Relaxed surfaces of Hf5O2 (C2/c)

Miller indices refer to the conventional cell with roughly a = 14.1 Å, b = 5.6 Å, c = 6.0 Å, beta = 104.8°. A slab's termination, or an adsorbate's site, needn't be the most stable one. Unless it was free, the lattice is the bulk crystal's, which may come from another functional.

A (100) slab with F added as an adsorbate (FHf40O16), relaxed in r2SCAN with the first 28 atoms held:
57
Lattice="5.6181 6.007 0 -5.6181 6.007 0 0 0 27.1824" pbc="T T F"
Hf 0.391 2.258 6.442
Hf -0.391 5.262 6.442
Hf 0.391 8.265 6.442
Hf -0.391 11.269 6.442
O 1.358 4.154 6.845
O -1.358 7.158 6.845
O 4.26 7.158 6.845
O 1.358 10.161 6.845
Hf -2.369 3.178 7.472
Hf -3.249 6.182 7.472
Hf 2.369 6.182 7.472
Hf -2.369 9.185 7.472
Hf -0.503 0.961 8.983
Hf 0.503 3.965 8.983
Hf -0.503 6.968 8.983
Hf 0.503 9.972 8.983
Hf -2.336 4.799 10.298
Hf 3.282 4.799 10.298
Hf -3.282 7.803 10.298
Hf 2.336 7.803 10.298
O 1.387 3.725 11.01
O -1.387 6.729 11.01
O 4.231 6.729 11.01
O 1.387 9.732 11.01
Hf -0.473 2.667 11.67
Hf -5.145 5.67 11.67
Hf 0.473 5.67 11.67
Hf -0.473 8.674 11.67
Hf 2.339 3.456 13.012
Hf -2.333 6.462 13.016
Hf 3.28 6.466 13.009
Hf 2.331 9.471 13.015
O -1.427 2.406 13.669
O -4.197 5.411 13.679
O 1.427 5.406 13.683
O -1.421 8.403 13.672
Hf 0.467 1.332 14.364
Hf -0.467 4.334 14.378
Hf 0.475 7.332 14.381
Hf -0.469 10.332 14.395
Hf 2.329 5.147 15.699
Hf -3.316 5.185 15.712
Hf -2.31 8.181 15.718
Hf 3.314 8.172 15.698
Hf 0.455 2.962 17.123
Hf -0.431 5.969 17.194
Hf 5.209 5.982 17.23
Hf 0.438 8.991 17.205
O -1.406 7.98 17.738
O -1.439 1.98 17.83
O 1.472 4.976 17.843
O -4.157 4.995 17.864
Hf -2.398 3.877 18.226
Hf 2.424 6.866 18.232
Hf 3.185 3.81 18.333
Hf -3.177 6.878 18.379
F -2.796 8.36 19.861

A (510) slab with F added as an adsorbate (FHf40O16), relaxed in r2SCAN with the first 29 atoms held:
57
Lattice="6.007 0 0 -1.7778 15.5954 0 0 0 24.8192" pbc="T T F"
O 4.203 3.727 6.496
O 1.144 1.135 7.282
Hf -0.036 3.062 7.298
O 3.684 10.58 7.297
Hf 5.241 0.062 7.416
Hf 0.943 6.322 7.433
Hf 1.771 9.461 7.424
Hf 2.659 12.554 7.364
Hf 3.06 2.342 7.539
Hf 4.004 5.39 7.695
Hf -0.316 11.656 7.744
Hf 0.473 14.826 7.737
Hf 4.806 8.646 7.829
O 2.39 14.286 8.693
O 0.719 8.073 8.78
Hf 0.962 1.255 9.692
Hf 1.775 4.389 9.652
Hf 4.334 13.725 9.726
Hf 2.665 7.496 9.756
Hf 3.47 10.622 9.752
O 3.731 5.548 9.919
O -0.588 11.75 9.942
Hf 4.798 3.52 10.141
Hf 1.339 12.881 10.09
Hf 3.939 0.381 10.154
Hf -0.328 6.653 10.166
Hf 0.461 9.776 10.197
O 0.712 2.949 11.165
O 2.413 9.253 11.154
Hf 2.67 2.419 12.12
Hf 3.455 5.556 12.157
Hf 4.329 8.687 12.182
Hf -0.813 11.815 12.163
Hf 0.01 14.906 12.221
O 3.718 0.45 12.372
O -0.608 6.656 12.399
Hf 5.658 1.56 12.55
Hf 0.457 4.71 12.581
Hf 1.337 7.837 12.64
Hf 2.163 10.954 12.623
Hf 3.02 14.063 12.589
O 2.407 4.134 13.552
O -1.045 13.506 13.621
Hf 4.351 3.546 14.429
Hf 3.42 0.514 14.563
Hf 5.144 6.868 14.616
Hf 0.876 12.983 14.574
Hf 0.075 9.882 14.776
Hf 1.316 2.723 14.922
Hf 2.171 5.966 14.892
Hf 3.887 12.139 14.895
O 5.448 1.613 14.996
Hf 3.158 9.142 15.031
O 1.983 11.069 15.044
Hf -1.303 15.232 14.961
O 4.942 8.511 15.826
F 2.483 4.128 16.054

A (510) slab with F added as an adsorbate (FHf40O16), relaxed in r2SCAN with the first 29 atoms held:
57
Lattice="6.007 0 0 -1.7778 15.5954 0 0 0 24.8192" pbc="T T F"
O 4.203 3.727 6.496
O 1.144 1.135 7.282
Hf -0.036 3.062 7.298
O 3.684 10.58 7.297
Hf 5.241 0.062 7.416
Hf 0.943 6.322 7.433
Hf 1.771 9.461 7.424
Hf 2.659 12.554 7.364
Hf 3.06 2.342 7.539
Hf 4.004 5.39 7.695
Hf -0.316 11.656 7.744
Hf 0.473 14.826 7.737
Hf 4.806 8.646 7.829
O 2.39 14.286 8.693
O 0.719 8.073 8.78
Hf 0.962 1.255 9.692
Hf 1.775 4.389 9.652
Hf 4.334 13.725 9.726
Hf 2.665 7.496 9.756
Hf 3.47 10.622 9.752
O 3.731 5.548 9.919
O -0.588 11.75 9.942
Hf 4.798 3.52 10.141
Hf 1.339 12.881 10.09
Hf 3.939 0.381 10.154
Hf -0.328 6.653 10.166
Hf 0.461 9.776 10.197
O 0.712 2.949 11.165
O 2.413 9.253 11.154
Hf 2.669 2.427 12.126
Hf 3.447 5.556 12.152
Hf 4.332 8.683 12.181
Hf -0.812 11.819 12.162
Hf 0.007 14.913 12.23
O 3.726 0.453 12.384
O -0.615 6.657 12.396
Hf 5.682 1.578 12.589
Hf 0.452 4.712 12.554
Hf 2.156 10.936 12.627
Hf 3.016 14.069 12.583
Hf 1.345 7.813 12.663
O 2.392 4.13 13.532
O -1.067 13.517 13.625
Hf 3.485 0.527 14.542
Hf 4.33 3.579 14.469
Hf 5.13 6.813 14.622
Hf 0.865 12.949 14.556
Hf 0.054 9.853 14.778
Hf 1.357 2.801 14.909
Hf 2.169 5.891 14.888
Hf 3.886 12.134 14.91
O 5.399 1.634 14.987
Hf 3.153 9.134 15.024
O 1.968 11.061 15.034
Hf -1.323 15.212 14.969
O 4.921 8.469 15.826
F 1.726 1.001 16.079

A (510) slab with F added as an adsorbate (FHf40O16), relaxed in r2SCAN with the first 29 atoms held:
57
Lattice="6.007 0 0 -1.7778 15.5954 0 0 0 24.8192" pbc="T T F"
O 4.203 3.727 6.496
O 1.144 1.135 7.282
Hf -0.036 3.062 7.298
O 3.684 10.58 7.297
Hf 5.241 0.062 7.416
Hf 0.943 6.322 7.433
Hf 1.771 9.461 7.424
Hf 2.659 12.554 7.364
Hf 3.06 2.342 7.539
Hf 4.004 5.39 7.695
Hf -0.316 11.656 7.744
Hf 0.473 14.826 7.737
Hf 4.806 8.646 7.829
O 2.39 14.286 8.693
O 0.719 8.073 8.78
Hf 0.962 1.255 9.692
Hf 1.775 4.389 9.652
Hf 4.334 13.725 9.726
Hf 2.665 7.496 9.756
Hf 3.47 10.622 9.752
O 3.731 5.548 9.919
O -0.588 11.75 9.942
Hf 4.798 3.52 10.141
Hf 1.339 12.881 10.09
Hf 3.939 0.381 10.154
Hf -0.328 6.653 10.166
Hf 0.461 9.776 10.197
O 0.712 2.949 11.165
O 2.413 9.253 11.154
Hf 2.664 2.439 12.118
Hf 3.455 5.554 12.149
Hf 4.335 8.674 12.178
Hf -0.792 11.817 12.18
Hf 0.01 14.926 12.243
O 3.713 0.455 12.377
O -0.607 6.652 12.396
Hf 5.66 1.594 12.566
Hf 0.466 4.711 12.558
Hf 2.16 10.921 12.618
Hf 3.016 14.08 12.625
Hf 1.347 7.808 12.656
O 2.41 4.144 13.536
O -1.043 13.514 13.643
Hf 4.325 3.575 14.486
Hf 0.907 12.952 14.527
Hf 3.442 0.616 14.559
Hf 5.141 6.794 14.623
Hf 0.057 9.829 14.754
Hf 1.363 2.779 14.907
Hf 2.183 5.899 14.88
Hf 3.855 12.131 14.947
O 5.461 1.635 15.008
Hf 3.166 9.116 15.025
O 1.988 11.037 15.003
Hf -1.312 15.315 14.988
O 4.934 8.456 15.821
F -1.013 13.525 16.145

A (112) slab with F added as an adsorbate (FHf40O16), relaxed in r2SCAN with the first 29 atoms held:
57
Lattice="7.5499 0 0 -2.7661 12.4372 0 0 0 24.7432" pbc="T T F"
O 0.941 5.184 6.49
O 1.278 1.148 7.267
Hf 6.594 1.411 7.343
O 4.726 6.194 7.306
Hf 2.479 6.291 7.256
Hf -1.653 11.377 7.333
Hf 4.516 3.953 7.407
Hf 0.44 8.887 7.431
Hf 1.395 3.442 7.532
Hf -0.587 5.946 7.635
Hf 2.894 10.992 7.708
Hf 3.459 1.016 7.776
Hf 4.907 8.416 7.766
O 5.035 2.268 8.7
O -1.157 9.74 8.723
Hf 6.614 3.588 9.648
Hf 1.05 1.065 9.687
Hf 4.533 6.048 9.722
Hf 2.462 8.55 9.682
Hf 0.434 11.009 9.672
O -0.796 5.798 9.86
O 2.665 10.815 9.927
Hf 5.536 0.616 10.127
Hf 3.478 3.123 10.125
Hf 1.448 5.625 10.119
Hf -0.659 8.055 10.128
Hf 4.876 10.576 10.097
O 7.049 1.932 11.125
O 2.996 6.863 11.118
Hf 3.155 0.741 12.115
Hf 1.048 3.171 12.133
Hf -0.986 5.673 12.112
Hf 4.506 8.179 12.115
Hf 2.403 10.651 12.154
O 4.614 10.425 12.32
O 3.292 2.991 12.38
Hf 0.042 0.238 12.546
Hf 5.514 2.742 12.521
Hf 3.436 5.195 12.586
Hf 1.463 7.73 12.575
Hf -0.705 10.221 12.554
O 4.995 6.522 13.539
O 0.875 11.479 13.525
Hf -0.962 7.774 14.442
Hf 5.134 0.386 14.464
Hf 4.446 10.273 14.508
Hf 3.084 2.853 14.606
Hf 1.113 5.34 14.689
Hf 5.542 4.832 14.835
Hf -0.727 12.36 14.814
O 5.328 2.59 14.943
Hf 3.485 7.336 14.908
O 1.188 7.627 14.932
Hf 1.329 9.88 14.913
Hf 0.028 2.497 15.005
O 1.561 3.617 15.758
F 3.048 9.126 16.046

A (112) slab with F added as an adsorbate (FHf40O16), relaxed in r2SCAN with the first 29 atoms held:
57
Lattice="7.5499 0 0 -2.7661 12.4372 0 0 0 24.7432" pbc="T T F"
O 0.941 5.184 6.49
O 1.278 1.148 7.267
Hf 6.594 1.411 7.343
O 4.726 6.194 7.306
Hf 2.479 6.291 7.256
Hf -1.653 11.377 7.333
Hf 4.516 3.953 7.407
Hf 0.44 8.887 7.431
Hf 1.395 3.442 7.532
Hf -0.587 5.946 7.635
Hf 2.894 10.992 7.708
Hf 3.459 1.016 7.776
Hf 4.907 8.416 7.766
O 5.035 2.268 8.7
O -1.157 9.74 8.723
Hf 6.614 3.588 9.648
Hf 1.05 1.065 9.687
Hf 4.533 6.048 9.722
Hf 2.462 8.55 9.682
Hf 0.434 11.009 9.672
O -0.796 5.798 9.86
O 2.665 10.815 9.927
Hf 5.536 0.616 10.127
Hf 3.478 3.123 10.125
Hf 1.448 5.625 10.119
Hf -0.659 8.055 10.128
Hf 4.876 10.576 10.097
O 7.049 1.932 11.125
O 2.996 6.863 11.118
Hf 3.135 0.733 12.129
Hf 1.042 3.183 12.107
Hf -0.968 5.665 12.11
Hf 4.515 8.18 12.124
Hf 2.418 10.661 12.149
O 3.273 2.999 12.368
O 4.618 10.413 12.355
Hf 5.499 2.734 12.506
Hf 1.456 7.714 12.549
Hf 0.046 0.26 12.585
Hf 3.438 5.205 12.581
Hf -0.701 10.212 12.581
O 5.025 6.516 13.536
O 0.892 11.506 13.534
Hf -0.922 7.741 14.44
Hf 5.113 0.396 14.478
Hf 3.111 2.846 14.585
Hf 4.435 10.254 14.614
Hf 1.123 5.317 14.732
Hf 5.543 4.834 14.826
Hf 0.006 2.493 14.91
O 5.337 2.604 14.932
Hf 3.474 7.345 14.899
Hf 1.443 9.818 14.884
Hf -0.702 12.153 14.95
O 1.239 7.627 14.975
O 1.572 3.521 15.741
F -2.055 11.177 16.215

A (100) slab with H added as an adsorbate (HHf20O8), relaxed in r2SCAN with the first 20 atoms held:
29
Lattice="5.6181 0 0 0 6.007 0 0 0 27.1824" pbc="T T F"
Hf 0.391 2.258 6.442
Hf 5.227 5.262 6.442
O 4.26 1.151 6.845
O 1.358 4.154 6.845
Hf 2.369 0.175 7.472
Hf 3.249 3.178 7.472
Hf 5.115 0.961 8.983
Hf 0.503 3.965 8.983
Hf 2.336 1.796 10.298
Hf 3.282 4.799 10.298
O 4.231 0.722 11.01
O 1.387 3.725 11.01
Hf 5.145 2.667 11.67
Hf 0.473 5.67 11.67
Hf 3.282 0.458 13.012
Hf 2.336 3.461 13.012
O 4.196 2.403 13.672
O 1.422 5.406 13.672
Hf 0.473 1.329 14.384
Hf 5.145 4.332 14.384
Hf 3.305 2.161 15.709
Hf 2.308 5.177 15.715
Hf 5.186 5.98 17.149
Hf 0.429 2.984 17.204
O 4.177 1.982 17.848
O 1.421 4.984 17.773
Hf 2.46 0.798 18.291
Hf 3.204 3.887 18.327
H 3.056 5.41 19.656

A (100) slab with H added as an adsorbate (HHf20O8), relaxed in r2SCAN with the first 20 atoms held:
29
Lattice="5.6181 0 0 0 6.007 0 0 0 27.1824" pbc="T T F"
Hf 0.391 2.258 6.442
Hf 5.227 5.262 6.442
O 4.26 1.151 6.845
O 1.358 4.154 6.845
Hf 2.369 0.175 7.472
Hf 3.249 3.178 7.472
Hf 5.115 0.961 8.983
Hf 0.503 3.965 8.983
Hf 2.336 1.796 10.298
Hf 3.282 4.799 10.298
O 4.231 0.722 11.01
O 1.387 3.725 11.01
Hf 5.145 2.667 11.67
Hf 0.473 5.67 11.67
Hf 3.282 0.458 13.012
Hf 2.336 3.461 13.012
O 4.196 2.403 13.672
O 1.422 5.406 13.672
Hf 0.473 1.329 14.384
Hf 5.145 4.332 14.384
Hf 3.287 2.177 15.699
Hf 2.298 5.145 15.697
Hf 5.134 5.968 17.182
Hf 0.402 2.973 17.252
O 1.398 4.983 17.812
O 4.12 1.978 17.855
Hf 2.347 0.849 18.208
Hf 3.158 3.857 18.244
H 1.693 2.6 19.015
